Relaxed point defects in InGa3Te4 (P2/m)

Each is one defect in a periodic cell, named by the atoms that it adds and removes. Nearby atoms may have rearranged, and its site needn't be the most stable one. Unless it was free, the lattice is the bulk crystal's, which may come from another functional.

One interstitial Te atom (Ga18In6Te25, charge +1, atomic moments summing to 0.6 μB), relaxed in r2SCAN+rVV10:
49
Lattice="5.8374 0 -7.7662 0 -12.3769 0 -10.0953 0 -8.1704" pbc="T T T"
Te -4.24 -8.268 -10.759
Te -4.224 -4.146 -10.667
Te -4.228 -0.044 -10.674
Te -0.781 -10.402 -10.393
Te -0.772 -6.186 -10.387
Te -0.75 -2.096 -10.357
Te -7.886 -10.331 -10.286
Te -7.91 -6.214 -10.269
Te -7.917 -2.095 -10.309
Te 2.942 -4.14 -9.777
Te 2.951 -0.089 -9.798
Ga -5.365 -10.325 -9.468
Ga -5.386 -6.217 -9.455
Ga -5.408 -2.089 -9.449
Ga -2.028 -8.288 -9.29
Te 2.543 -8.316 -9.234
Ga -2.026 -4.133 -9.164
Ga -2.035 -0.059 -9.16
Ga 1.433 -2.102 -8.865
Ga 1.294 -10.675 -8.835
Ga 1.302 -5.955 -8.824
In -8.702 -8.276 -8.511
In -8.65 -4.139 -8.5
In -8.649 -0.028 -8.53
In 4.619 -0.079 -7.45
In 4.614 -4.145 -7.431
In 4.596 -8.307 -7.188
Ga -5.543 -10.333 -7.056
Ga -5.537 -6.225 -7.041
Ga -5.557 -2.096 -7.047
Ga -2.255 -8.292 -6.87
Ga -2.143 -4.163 -6.706
Ga -2.141 -0.049 -6.698
Ga 1.355 -10.655 -6.433
Ga 1.359 -5.973 -6.423
Ga 1.281 -2.112 -6.435
Te -7.012 -8.276 -6.168
Te -7.009 -4.157 -6.167
Te -7.016 -0.017 -6.192
Te 0.207 -8.315 -5.749
Te 3.833 -10.47 -5.561
Te 3.834 -6.141 -5.552
Te 3.817 -2.102 -5.636
Te -3.364 -10.321 -5.544
Te -3.354 -6.256 -5.529
Te -3.406 -2.103 -5.525
Te 0.047 -4.111 -5.135
Te 0.047 -0.121 -5.118
Te -0.935 -8.375 -3.072

One interstitial Te atom (Ga18In6Te25, charge +3, atomic moments summing to 0.6 μB), relaxed in r2SCAN+rVV10:
49
Lattice="5.8374 0 -7.7662 0 -12.3769 0 -10.0953 0 -8.1704" pbc="T T T"
Te -1.559 -7.967 -13.741
Te -3.814 -12.206 -11.424
Ga -5.956 -1.694 -10.933
Te -4.284 -8.166 -10.648
Te -8.135 -10.301 -10.426
Te -0.688 -10.24 -10.353
Te -0.807 -6.172 -10.398
Te -0.72 -2.108 -10.417
Ga -5.528 -10.471 -10.294
Te -8.017 -6.229 -10.289
Te -4.418 -3.899 -9.939
Te 2.909 -8.226 -9.761
Te 2.847 -4.14 -9.727
Te 2.845 -0.047 -9.727
Ga -2.019 -0.028 -9.361
Ga -5.602 -6.302 -9.285
Ga -2.053 -8.19 -9.166
Ga -1.809 -4.112 -9.056
Ga 1.517 -10.287 -8.858
Ga 1.385 -6.204 -8.86
Ga 1.394 -2.094 -8.813
In -8.97 -12.278 -8.6
In -8.767 -8.295 -8.498
In -8.813 -4.186 -8.514
Te -5.395 -0.059 -8.279
Ga -5.081 -2.708 -7.638
In 4.496 -8.276 -7.394
In 4.476 -4.274 -7.385
In 4.38 -12.352 -7.327
Ga -2.257 -12.366 -6.876
Ga -5.645 -6.196 -6.887
Ga -2.241 -8.24 -6.709
Ga -1.986 -4.225 -6.624
Ga 1.123 -10.31 -6.473
Ga 1.234 -6.241 -6.443
Ga 1.143 -2.11 -6.409
Te -6.989 -3.926 -6.346
Te -7.294 -12.291 -6.156
Te -3.379 -2.137 -5.727
Te 3.647 -10.292 -5.593
Te 3.749 -6.265 -5.555
Te 3.72 -2.133 -5.622
Te -3.407 -10.323 -5.471
Te -3.429 -6.183 -5.488
Ga -6.044 -10.103 -5.364
Te -0.051 -12.373 -5.295
Te -0.029 -8.261 -5.235
Te 0.144 -4.203 -5.1
Te 1.495 -2.069 -2.177

One interstitial Te atom (Ga18In6Te25, charge -1, atomic moments summing to 0.6 μB), relaxed in r2SCAN+rVV10:
49
Lattice="5.8374 0 -7.7662 0 -12.3769 0 -10.0953 0 -8.1704" pbc="T T T"
Te -3.52 -10.035 -13.546
Te -4.237 -4.075 -10.81
Te -4.33 -0.033 -10.78
Te -4.352 -8.156 -10.62
Te -0.88 -10.309 -10.503
Te -0.782 -6.218 -10.429
Te -7.942 -5.974 -10.416
Te -0.805 -2.084 -10.424
Te -8.046 -10.283 -10.286
Te -8.08 -1.882 -10.192
Te 2.758 -0.045 -9.791
Te 2.857 -8.351 -9.689
Te 2.826 -4.183 -9.733
Ga -5.492 -10.326 -9.547
Ga -5.46 -6.032 -9.493
Ga -5.516 -2.067 -9.535
Ga -2.057 -4.145 -9.265
Ga -2.102 -0.002 -9.299
Ga -2.067 -8.25 -9.243
Ga 1.263 -10.347 -8.956
Ga 1.384 -6.28 -8.896
Ga 1.34 -2.111 -8.892
In -8.744 -8.054 -8.685
In -8.77 -4.027 -8.53
In -8.822 -12.08 -8.206
In 4.508 -4.205 -7.398
In 4.402 -0.073 -7.434
In 4.642 -8.392 -7.239
Ga -5.554 -10.353 -7.144
Ga -5.557 -6.021 -7.1
Ga -5.545 -2.149 -7.135
Ga -2.202 -8.251 -6.794
Ga -2.149 -4.167 -6.81
Ga -2.232 -0.047 -6.838
Ga 0.966 -10.399 -6.563
Ga 1.248 -6.275 -6.492
Ga 1.203 -2.118 -6.484
Te -6.964 -8.184 -6.384
Te -7.124 -4.082 -6.18
Te -6.875 -0.086 -6.176
Te 3.413 -10.446 -5.663
Te -3.415 -10.329 -5.616
Te 3.754 -6.257 -5.604
Te -3.415 -6.182 -5.586
Te -3.399 -2.128 -5.62
Te 3.703 -2.138 -5.616
Te -0.02 -8.282 -5.265
Te 0.05 -4.198 -5.295
Te -0.075 -0.1 -5.281

In in place of one Ga atom (Ga17In7Te24, charge -2), relaxed in r2SCAN+rVV10:
48
Lattice="5.8374 0 -7.7662 0 -12.3769 0 -10.0953 0 -8.1704" pbc="T T T"
Te -4.702 -0.031 -11.187
Te -4.249 -8.292 -10.729
Te -4.252 -4.15 -10.723
Te -0.842 -10.352 -10.411
Te -0.841 -6.203 -10.379
Te -0.871 -2.057 -10.389
Te -8.051 -10.269 -10.266
Te -7.943 -6.227 -10.334
Te -8.046 -2.181 -10.255
Te 2.696 -8.332 -9.668
Te 2.694 -4.108 -9.685
Te 2.756 -0.033 -9.657
Ga -5.458 -10.413 -9.604
Ga -5.461 -2.02 -9.609
Ga -5.418 -6.217 -9.519
Ga -2.584 -12.35 -9.313
Ga -2.029 -8.309 -9.209
Ga -2.041 -4.104 -9.19
Ga 1.297 -6.214 -8.843
Ga 1.173 -10.447 -8.739
Ga 1.172 -1.991 -8.745
In -8.749 -0.029 -8.553
In -8.733 -8.213 -8.479
In -8.74 -4.238 -8.483
In 4.503 -8.184 -7.494
In 4.496 -4.209 -7.499
In 4.521 -0.018 -7.406
Ga -5.435 -10.413 -7.172
Ga -5.443 -2.023 -7.177
Ga -5.526 -6.217 -7.11
Ga -2.19 -8.323 -6.752
In -1.539 -0.086 -6.845
Ga -2.208 -4.119 -6.734
Ga 1.184 -6.212 -6.436
Ga 1.265 -10.412 -6.307
Te -6.95 -8.309 -6.266
Te -6.96 -4.114 -6.274
Ga 1.252 -2.004 -6.311
Te -7.002 -0.026 -6.285
Te 3.864 -10.237 -5.695
Te 3.862 -2.161 -5.689
Te -3.378 -10.353 -5.559
Te -3.389 -6.226 -5.571
Te 3.718 -6.195 -5.636
Te -3.416 -2.097 -5.535
Te 0.025 -8.279 -5.221
Te 0.019 -4.137 -5.221
Te 0.584 -0.012 -4.69

In in place of one Ga atom (Ga17In7Te24, charge -4), loosely relaxed in r2SCAN+rVV10:
48
Lattice="5.8374 0 -7.7662 0 -12.3769 0 -10.0953 0 -8.1704" pbc="T T T"
Te -0.49 -2.268 -10.785
Te -4.12 -0.114 -10.75
Te -4.105 -8.139 -10.709
Te -0.538 -6.033 -10.741
Te -4.299 -4.122 -10.629
Te -0.873 -10.333 -10.327
Te -8.013 -6.206 -10.258
Te -8.013 -2.029 -10.27
Te -7.861 -10.304 -10.143
Te 2.865 -8.248 -9.704
Te 3.013 -4.139 -9.723
Te 2.86 -0.005 -9.69
Ga -5.425 -6.262 -9.469
Ga -5.427 -1.972 -9.477
Ga -1.858 -4.109 -9.413
Ga -1.769 -0.366 -9.176
Ga -1.748 -7.944 -9.131
Ga 1.375 -6.135 -8.98
Ga 1.382 -2.124 -8.987
Ga 1.306 -10.305 -8.897
In -4.06 -10.329 -8.764
In -8.75 -12.301 -8.482
In -8.739 -8.304 -8.472
In -8.742 -4.111 -8.507
In 4.509 -12.375 -7.368
In 4.512 -8.25 -7.376
In 4.532 -4.133 -7.324
Ga -5.607 -6.233 -7.066
Ga -5.6 -2.009 -7.067
Ga -2.192 -4.088 -6.934
Ga -2.544 -12.004 -6.826
Ga -2.567 -8.622 -6.78
Ga -5.658 -10.346 -6.707
Ga 1.064 -6.263 -6.573
Ga 1.09 -2.019 -6.582
Ga 1.167 -10.306 -6.487
Te -7.055 -4.118 -6.257
Te -7.16 -8.177 -6.087
Te -7.2 -0.094 -6.08
Te -3.402 -6.123 -5.67
Te 3.69 -10.308 -5.592
Te 3.602 -6.202 -5.635
Te -3.396 -2.043 -5.649
Te 3.616 -2.049 -5.631
Te -0.094 -12.343 -5.368
Te -0.01 -4.126 -5.351
Te -0.112 -8.294 -5.323
Te -3.762 -10.371 -4.856

In in place of one Ga atom (Ga17In7Te24, charge -1, atomic moments summing to 0.5 μB), relaxed in r2SCAN+rVV10:
48
Lattice="5.8374 0 -7.7662 0 -12.3769 0 -10.0953 0 -8.1704" pbc="T T T"
Te -4.458 -0.022 -10.953
Te -4.25 -8.287 -10.719
Te -4.253 -4.15 -10.715
Te -0.764 -10.305 -10.461
Te -0.826 -6.203 -10.363
Te -0.78 -2.102 -10.436
Te -8.001 -10.331 -10.316
Te -7.971 -6.226 -10.34
Te -7.988 -2.132 -10.298
Te 2.758 -8.311 -9.684
Te 2.772 -4.14 -9.69
Te 2.81 -0.035 -9.706
Ga -5.452 -10.367 -9.545
Ga -5.445 -6.216 -9.513
Ga -5.436 -2.052 -9.538
Ga -2.19 -12.372 -9.405
Ga -2.033 -8.302 -9.208
Ga -2.042 -4.104 -9.194
Ga 1.28 -10.4 -8.801
Ga 1.324 -6.216 -8.837
Ga 1.289 -2.047 -8.802
In -8.743 -0.034 -8.552
In -8.753 -8.263 -8.54
In -8.751 -4.194 -8.533
In 4.511 -8.225 -7.444
In 4.514 -4.161 -7.435
In 4.528 -0.016 -7.419
Ga -5.543 -10.353 -7.123
Ga -5.573 -6.216 -7.105
Ga -5.539 -2.071 -7.115
In -1.954 -0.068 -6.767
Ga -2.185 -8.309 -6.749
Ga -2.19 -4.127 -6.736
Ga 1.251 -10.398 -6.371
Ga 1.208 -6.216 -6.431
Ga 1.25 -2.037 -6.375
Te -7.04 -8.282 -6.255
Te -7.038 -4.137 -6.256
Te -7.046 -0.019 -6.247
Te 3.819 -10.292 -5.658
Te -3.41 -6.22 -5.589
Te 3.742 -6.194 -5.625
Te 3.815 -2.092 -5.639
Te -3.464 -10.287 -5.515
Te -3.488 -2.167 -5.48
Te 0.032 -8.291 -5.23
Te 0.031 -4.132 -5.229
Te 0.309 -0.029 -4.909

In in place of one Ga atom (Ga17In7Te24, charge -3, atomic moments summing to 0.6 μB), relaxed in r2SCAN+rVV10:
48
Lattice="5.8374 0 -7.7662 0 -12.3769 0 -10.0953 0 -8.1704" pbc="T T T"
Te -4.158 -8.114 -10.784
Te -4.152 -0.129 -10.801
Te -0.577 -2.246 -10.654
Te -0.597 -6.03 -10.616
Te -4.307 -4.115 -10.616
Te -0.841 -10.32 -10.368
Te -8.032 -6.207 -10.26
Te -8.016 -2.032 -10.262
Te -7.8 -10.314 -10.134
Te 2.859 -8.244 -9.708
Te 2.991 -4.137 -9.72
Te 2.859 -0.016 -9.709
Ga -5.454 -6.246 -9.478
Ga -5.445 -1.975 -9.473
Ga -1.932 -4.11 -9.316
Ga -1.869 -0.236 -9.252
Ga -1.877 -8.042 -9.238
In -4.178 -10.318 -8.852
Ga 1.334 -10.316 -8.907
Ga 1.394 -6.136 -8.935
Ga 1.393 -2.122 -8.948
In -8.728 -12.297 -8.476
In -8.727 -8.32 -8.481
In -8.738 -4.114 -8.497
In 4.526 -12.375 -7.387
In 4.527 -8.266 -7.385
In 4.537 -4.132 -7.33
Ga -5.611 -6.235 -7.069
Ga -5.608 -2.008 -7.06
Ga -2.204 -4.116 -6.855
Ga -2.456 -12.09 -6.838
Ga -2.454 -8.552 -6.826
Ga -5.696 -10.329 -6.737
Ga 1.188 -10.326 -6.498
Ga 1.125 -6.239 -6.534
Ga 1.122 -2.034 -6.546
Te -7.043 -4.118 -6.242
Te -7.168 -8.156 -6.071
Te -7.187 -0.094 -6.052
Te 3.699 -10.319 -5.605
Te -3.41 -6.183 -5.646
Te 3.654 -6.21 -5.627
Te -3.406 -2.05 -5.63
Te 3.648 -2.047 -5.631
Te -0.077 -12.35 -5.355
Te -0.078 -8.294 -5.345
Te 0.003 -4.131 -5.312
Te -3.64 -10.307 -5.012

In in place of one Te atom (Ga18In7Te23, charge +1), relaxed in r2SCAN+rVV10:
48
Lattice="5.8374 0 -7.7662 0 -12.3769 0 -10.0953 0 -8.1704" pbc="T T T"
In -7.499 -11.54 -11.509
Te -4.389 -8.296 -10.611
Te -4.383 -4.09 -10.637
Te -4.417 -12.281 -10.531
Te -0.872 -10.285 -10.395
Te -0.908 -6.181 -10.363
Te -0.889 -2.033 -10.362
Te -8.037 -6.395 -10.232
Te -8.105 -1.935 -10.113
Te 2.8 -8.192 -9.882
Te 2.814 -12.361 -9.807
Te 2.787 -4.089 -9.779
Ga -5.514 -6.188 -9.421
Ga -5.538 -2.038 -9.369
Ga -5.586 -10.219 -9.197
Ga -2.128 -4.1 -9.169
Ga -2.053 -12.326 -9.147
Ga -2.108 -8.252 -9.149
Ga 1.368 -10.258 -8.982
Ga 1.324 -6.169 -8.922
Ga 1.328 -2.023 -8.909
In -8.502 -8.834 -8.629
In -8.778 -4.249 -8.459
In -8.695 -11.969 -8.392
In 4.685 -8.21 -7.715
In 4.498 -12.32 -7.508
In 4.469 -4.085 -7.467
Ga -5.645 -6.207 -7.014
Ga -5.651 -2.062 -6.971
Ga -5.663 -10.28 -6.777
Ga -2.258 -12.353 -6.706
Ga -2.201 -8.223 -6.697
Ga -2.173 -4.116 -6.722
Ga 1.208 -10.232 -6.585
Ga 1.282 -6.209 -6.512
Ga 1.254 -2.041 -6.5
Te -7.19 -8.21 -6.108
Te -7.114 -4.14 -6.14
Te -7.129 -0.006 -6.053
Te 3.775 -10.167 -5.805
Te 3.85 -6.236 -5.769
Te 3.786 -1.99 -5.657
Te -3.449 -6.162 -5.534
Te -3.436 -2.058 -5.518
Te -3.397 -10.285 -5.447
Te 0.069 -12.32 -5.319
Te 0.064 -8.229 -5.253
Te 0.109 -4.123 -5.281

In in place of one Te atom (Ga18In7Te23, charge +3), relaxed in r2SCAN+rVV10:
48
Lattice="5.8374 0 -7.7662 0 -12.3769 0 -10.0953 0 -8.1704" pbc="T T T"
In -5.494 -0.067 -11.536
Te -4.23 -8.281 -10.756
Te -4.245 -4.101 -10.733
Te -7.988 -10.328 -10.368
Te -0.827 -10.329 -10.366
Te -7.951 -6.191 -10.378
Te -0.82 -6.185 -10.4
Te -0.832 -2.048 -10.378
Te -8.007 -2.06 -10.342
Te 2.822 -8.255 -9.763
Te 2.829 -4.127 -9.764
Te 2.826 -0.002 -9.797
Ga -5.448 -6.206 -9.516
Ga -5.586 -10 -9.342
Ga -5.576 -2.345 -9.345
Ga -2.041 -8.23 -9.167
Ga -2.04 -4.133 -9.165
Ga 1.404 -10.319 -8.857
Ga 1.35 -6.184 -8.883
Ga 1.402 -2.057 -8.868
Ga -1.591 0.001 -8.92
In -8.737 -8.203 -8.553
In -8.755 -12.369 -8.531
In -8.722 -4.192 -8.536
In 4.499 -12.369 -7.524
In 4.517 -8.207 -7.483
In 4.529 -4.204 -7.486
Ga -5.505 -6.192 -7.097
Ga -5.558 -10.383 -6.954
Ga -5.55 -1.969 -6.958
Ga -2.153 -8.226 -6.717
Ga -2.16 -4.151 -6.715
Ga -2.148 -12.371 -6.532
Ga 1.232 -6.198 -6.476
Ga 1.204 -2.062 -6.453
Ga 1.221 -10.33 -6.441
Te -7.014 -8.245 -6.257
Te -6.994 -4.116 -6.261
Te -7.113 -12.368 -6.177
Te 3.805 -10.327 -5.667
Te 3.795 -2.059 -5.702
Te 3.778 -6.204 -5.647
Te -3.408 -10.286 -5.497
Te -3.414 -6.188 -5.519
Te -3.403 -2.073 -5.493
Te 0.068 -8.256 -5.228
Te 0.066 -4.129 -5.233
Te 0.116 -0.003 -5.139

In in place of one Te atom (Ga18In7Te23, charge -1), relaxed in r2SCAN+rVV10:
48
Lattice="5.8374 0 -7.7662 0 -12.3769 0 -10.0953 0 -8.1704" pbc="T T T"
Te -4.299 -4.127 -10.634
Te -4.291 -12.346 -10.511
Te -4.275 -8.295 -10.488
Te -7.943 -6.174 -10.363
Te -0.835 -6.202 -10.407
Te -7.951 -2.089 -10.367
Te -0.825 -2.081 -10.431
Te -7.884 -10.321 -10.303
Te -0.906 -10.32 -10.315
Te 2.74 -12.35 -9.862
Te 2.741 -8.296 -9.84
Te 2.83 -4.137 -9.792
Ga -5.462 -6.195 -9.402
Ga -5.471 -2.056 -9.402
Ga -2.037 -4.132 -9.207
Ga -5.448 -10.318 -9.125
Ga -2.023 -8.21 -9.005
Ga -2.026 -0.07 -9.05
Ga 1.274 -10.323 -8.875
Ga 1.335 -6.192 -8.928
Ga 1.336 -2.072 -8.94
In -8.784 -8.239 -8.636
In -8.726 -4.132 -8.572
In -8.787 -0.018 -8.64
In 4.481 -12.368 -7.579
In 4.485 -8.275 -7.565
In 4.541 -4.136 -7.514
Ga -5.656 -6.218 -7.003
Ga -5.662 -2.055 -6.999
Ga -2.221 -4.132 -6.768
Ga -5.82 -10.336 -6.649
Ga -2.189 -0.021 -6.583
Ga 1.214 -10.332 -6.459
Ga -2.177 -8.25 -6.525
Ga 1.278 -6.219 -6.515
Ga 1.271 -2.058 -6.525
Te -7.319 -8.168 -6.186
Te -7.139 -4.135 -6.192
Te -7.337 -0.103 -6.183
In -3.45 -10.329 -5.739
Te 3.785 -10.324 -5.739
Te 3.821 -6.203 -5.73
Te 3.819 -2.057 -5.74
Te -3.456 -6.121 -5.528
Te -3.452 -2.129 -5.535
Te 0.069 -4.134 -5.339
Te 0.157 -8.215 -5.198
Te 0.135 -0.06 -5.214

In in place of one Te atom (Ga18In7Te23, charge -3), loosely relaxed in r2SCAN+rVV10:
48
Lattice="5.8374 0 -7.7662 0 -12.3769 0 -10.0953 0 -8.1704" pbc="T T T"
In -4.154 -12.37 -11.683
Te -4.322 -8.283 -10.576
Te -4.302 -4.085 -10.629
Te -0.82 -10.329 -10.329
Te -0.816 -6.188 -10.344
Te -0.816 -2.044 -10.328
Te -8.012 -10.33 -10.211
Te -7.983 -6.177 -10.224
Te -8.019 -2.056 -10.204
Ga -5.257 -10.822 -9.675
Te 2.85 -8.25 -9.683
Te 2.849 -4.145 -9.675
Ga -5.263 -1.551 -9.678
Te 2.828 -0.011 -9.667
Ga -2.606 -12.373 -9.379
Ga -5.402 -6.158 -9.447
Ga -2.069 -8.28 -9.19
Ga -2.075 -4.089 -9.196
Ga 1.319 -10.308 -8.857
Ga 1.318 -2.079 -8.852
Ga 1.343 -6.197 -8.843
In -8.706 -8.265 -8.462
In -8.72 -4.104 -8.441
In -8.724 0.001 -8.427
In 4.551 -8.229 -7.369
In 4.54 -4.153 -7.352
In 4.534 -0.011 -7.349
Ga -5.548 -10.361 -7.25
Ga -5.555 -2.042 -7.247
Ga -5.619 -6.169 -7.054
Ga -2.198 -0.009 -6.881
Ga -2.218 -8.288 -6.741
Ga -2.224 -4.095 -6.744
Ga 1.202 -10.325 -6.452
Ga 1.215 -6.209 -6.436
Ga 1.197 -2.073 -6.449
Te -7.012 -8.274 -6.198
Te -7.043 -4.093 -6.16
Te -7.029 0 -6.151
Te 3.721 -10.292 -5.603
Te -3.426 -6.186 -5.555
Te 3.726 -6.197 -5.562
Te 3.709 -2.087 -5.587
Te -3.438 -10.32 -5.543
Te -3.439 -2.059 -5.538
Te 0.017 -8.255 -5.222
Te 0.018 -4.146 -5.237
Te 0.033 -0.005 -5.243

In in place of one Te atom (Ga18In7Te23, charge +2, atomic moments summing to 0.5 μB), relaxed in r2SCAN+rVV10:
48
Lattice="5.8374 0 -7.7662 0 -12.3769 0 -10.0953 0 -8.1704" pbc="T T T"
In -5.113 -0.005 -11.292
Te -4.24 -8.197 -10.753
Te -4.25 -4.183 -10.757
Te -7.974 -10.301 -10.356
Te -0.802 -6.183 -10.391
Te -8.024 -2.077 -10.363
Te -0.872 -2.034 -10.359
Te -0.846 -10.32 -10.348
Te -7.978 -6.182 -10.345
Te 2.819 -4.13 -9.751
Te 2.8 -0.004 -9.795
Te 2.834 -8.259 -9.732
Ga -5.421 -10.214 -9.536
Ga -5.471 -6.203 -9.477
Ga -5.501 -2.231 -9.549
Ga -2.069 -8.208 -9.169
Ga -2.071 -4.146 -9.17
Ga -1.671 -12.358 -8.91
Ga 1.351 -6.189 -8.861
Ga 1.376 -2.061 -8.861
Ga 1.393 -10.316 -8.839
In -8.752 -12.364 -8.576
In -8.722 -8.236 -8.536
In -8.743 -4.147 -8.53
In 4.506 -0.014 -7.512
In 4.537 -8.243 -7.42
In 4.51 -4.167 -7.432
Ga -5.572 -10.334 -7.098
Ga -5.544 -6.188 -7.069
Ga -5.562 -1.99 -7.111
Ga -2.165 -8.223 -6.715
Ga -2.166 -4.148 -6.719
Ga -2.196 -12.366 -6.52
Ga 1.232 -6.209 -6.457
Ga 1.218 -10.342 -6.419
Ga 1.208 -2.072 -6.442
Te -6.998 -4.086 -6.256
Te -7.078 -12.364 -6.242
Te -7.025 -8.258 -6.23
Te 3.781 -2.045 -5.652
Te 3.797 -10.372 -5.616
Te 3.76 -6.209 -5.61
Te -3.459 -10.271 -5.525
Te -3.421 -6.18 -5.508
Te -3.46 -2.085 -5.532
Te 0.057 -8.262 -5.214
Te 0.056 -4.135 -5.22
Te 0.085 -0.014 -5.147

In in place of one Te atom (Ga18In7Te23, charge -2, atomic moments summing to 0.5 μB), loosely relaxed in r2SCAN+rVV10:
48
Lattice="5.8374 0 -7.7662 0 -12.3769 0 -10.0953 0 -8.1704" pbc="T T T"
Te -4.3 -4.128 -10.652
Te -4.291 -12.347 -10.557
Te -4.288 -8.293 -10.546
Te -0.881 -10.313 -10.359
Te -7.967 -6.18 -10.359
Te -0.818 -6.198 -10.429
Te -7.971 -2.081 -10.356
Te -0.828 -2.074 -10.428
Te -7.933 -10.326 -10.305
Te 2.762 -12.362 -9.854
Te 2.768 -8.291 -9.838
Te 2.844 -4.141 -9.804
Ga -5.467 -6.203 -9.426
Ga -5.469 -2.046 -9.423
Ga -5.464 -10.321 -9.17
Ga -2.026 -4.137 -9.226
Ga -2.039 -8.227 -9.027
Ga -2.036 -0.025 -9.044
Ga 1.284 -10.323 -8.891
Ga 1.342 -6.192 -8.938
Ga 1.341 -2.083 -8.948
In -8.772 -8.243 -8.604
In -8.725 -4.132 -8.563
In -8.782 -0.016 -8.6
In 4.476 -0.007 -7.551
In 4.488 -8.263 -7.545
In 4.536 -4.137 -7.506
Ga -5.642 -6.218 -7.022
Ga -5.646 -2.045 -7.018
Ga -2.231 -4.143 -6.788
Ga -5.615 -10.338 -6.695
Ga -2.295 -12.223 -6.575
Ga 1.217 -10.33 -6.472
Ga -2.293 -8.421 -6.547
Ga 1.256 -6.221 -6.525
Ga 1.255 -2.056 -6.532
Te -7.249 -8.194 -6.211
Te -7.118 -4.13 -6.207
Te -7.268 -0.075 -6.201
Te 3.785 -10.321 -5.728
Te 3.798 -6.195 -5.718
Te 3.797 -2.072 -5.721
Te -3.447 -6.142 -5.564
Te -3.438 -2.118 -5.578
Te 0.126 -8.226 -5.251
Te 0.053 -4.136 -5.349
Te 0.121 -0.051 -5.255
In -3.487 -10.329 -5.196

Ga in place of one In atom (Ga19In5Te24, charge -2), relaxed in r2SCAN+rVV10:
48
Lattice="5.8374 0 -7.7662 0 -12.3769 0 -10.0953 0 -8.1704" pbc="T T T"
Te -4.273 -8.33 -10.713
Te -4.244 -4.248 -10.703
Te -4.22 -0.07 -10.718
Te -7.859 -2.355 -10.557
Te -0.793 -2.099 -10.388
Te -7.957 -10.713 -10.274
Te -0.774 -10.328 -10.333
Te -0.757 -6.223 -10.343
Te -8.084 -6.532 -10.245
Te 2.817 -12.321 -9.806
Te 2.845 -4.071 -9.697
Te 2.879 -8.218 -9.618
Ga -5.448 -2.16 -9.556
Ga -5.463 -10.422 -9.492
Ga -5.537 -6.304 -9.518
Ga -2.069 -8.273 -9.192
Ga -2.037 -4.159 -9.196
Ga -2.032 -0.032 -9.196
Ga 1.388 -1.974 -8.882
Ga 1.406 -10.304 -8.808
Ga 1.402 -6.147 -8.806
In -8.773 -4.248 -8.665
Ga -8.761 -0.431 -8.657
In -8.882 -8.715 -8.46
In 4.782 -11.709 -7.555
In 4.561 -3.844 -7.368
In 4.492 -8.056 -7.175
Ga -5.603 -10.406 -7.084
Ga -5.641 -6.267 -7.111
Ga -5.64 -2.102 -7.149
Ga -2.186 -4.098 -6.752
Ga -2.184 -12.369 -6.746
Ga -2.215 -8.218 -6.75
Ga 1.307 -1.919 -6.471
Ga 1.232 -10.245 -6.394
Ga 1.242 -6.09 -6.4
Te -7.102 -4.181 -6.291
Te -7.124 -0.06 -6.318
Te -7.063 -8.35 -6.203
Te 3.85 -1.617 -5.794
Te -3.435 -10.296 -5.571
Te -3.476 -6.156 -5.579
Te -3.485 -2.051 -5.603
Te 3.715 -5.825 -5.495
Te 3.59 -9.984 -5.315
Te 0.039 -4.005 -5.264
Te 0.002 -12.327 -5.218
Te -0.015 -8.169 -5.244

Ga in place of one Te atom (Ga19In6Te23, charge +1), relaxed in r2SCAN+rVV10:
48
Lattice="5.8374 0 -7.7662 0 -12.3769 0 -10.0953 0 -8.1704" pbc="T T T"
Ga -7.136 -12.214 -11.971
Te -4.418 -8.29 -10.588
Te -4.381 -4.072 -10.63
Te -4.444 -12.251 -10.512
Te -0.86 -10.271 -10.363
Te -0.92 -6.176 -10.362
Te -0.883 -2.016 -10.344
Te -8.032 -6.352 -10.232
Te -8.11 -1.912 -10.115
Te 2.788 -8.19 -9.858
Te 2.83 -12.315 -9.767
Te 2.749 -4.066 -9.794
Ga -5.511 -6.167 -9.408
Ga -5.537 -2.027 -9.36
Ga -5.672 -10.215 -9.192
Ga -2.126 -4.09 -9.158
Ga -2.055 -12.312 -9.133
Ga -2.132 -8.243 -9.141
Ga 1.362 -10.245 -8.913
Ga 1.31 -6.158 -8.922
Ga 1.339 -1.974 -8.891
In -8.515 -8.761 -8.636
In -8.601 -11.866 -8.518
In -8.748 -4.211 -8.458
In 4.666 -8.223 -7.696
In 4.587 -12.222 -7.496
In 4.484 -4.11 -7.543
Ga -5.653 -6.181 -6.999
Ga -5.656 -2.027 -6.959
Ga -5.654 -10.277 -6.768
Ga -2.229 -12.343 -6.681
Ga -2.211 -8.209 -6.688
Ga -2.179 -4.097 -6.706
Ga 1.228 -10.215 -6.507
Ga 1.262 -6.178 -6.514
Ga 1.264 -2.015 -6.482
Te -7.163 -12.361 -6.074
Te -7.195 -8.201 -6.111
Te -7.119 -4.11 -6.126
Te 3.845 -6.213 -5.799
Te 3.777 -10.128 -5.706
Te 3.841 -1.98 -5.694
Te -3.456 -6.142 -5.516
Te -3.438 -2.035 -5.504
Te -3.39 -10.28 -5.432
Te 0.11 -4.094 -5.265
Te 0.097 -12.31 -5.246
Te 0.049 -8.188 -5.243
